Relaxed crystal structures

SnTaO3N (Amm2), relaxed in r2SCAN:
{"group": "Amm2", "cell": {"a": 3.14, "b": 6.75, "c": 6.768}, "sites": [["Sn", "2a", 0, 0, 0], ["Ta", "2b", 0.5, 0, 0.4845], ["N", "2a", 0, 0, 0.3095], ["O", "2a", 0, 0, 0.6944], ["O", "4e", 0.5, 0.2004, -0.0035]]}

SnTaO3N (Cm), relaxed in r2SCAN:
{"group": "Cm", "cell": {"a": 6.788, "b": 6.741, "c": 3.148, "beta": 90.92}, "sites": [["Sn", "2a", 0, 0, 0], ["Ta", "2a", 0.4837, 0, 0.5339], ["N", "2a", 0.3083, 0, 0.0002], ["O", "2a", 0.6951, 0, -0.0137], ["O", "4b", -0.0045, 0.2004, 0.499]]}

RuSn2 (Cmce), relaxed in r2SCAN:
{"group": "Cmce", "cell": {"a": 11.956, "b": 9.087, "c": 9.183}, "sites": [["Ru", "8d", 0.2239, 0, 0], ["Ru", "8f", 0.5, 0.2953, 0.1984], ["Sn", "16g", 0.1263, 0.268, 0.0377], ["Sn", "16g", 0.3741, 0.0338, 0.2335]]}
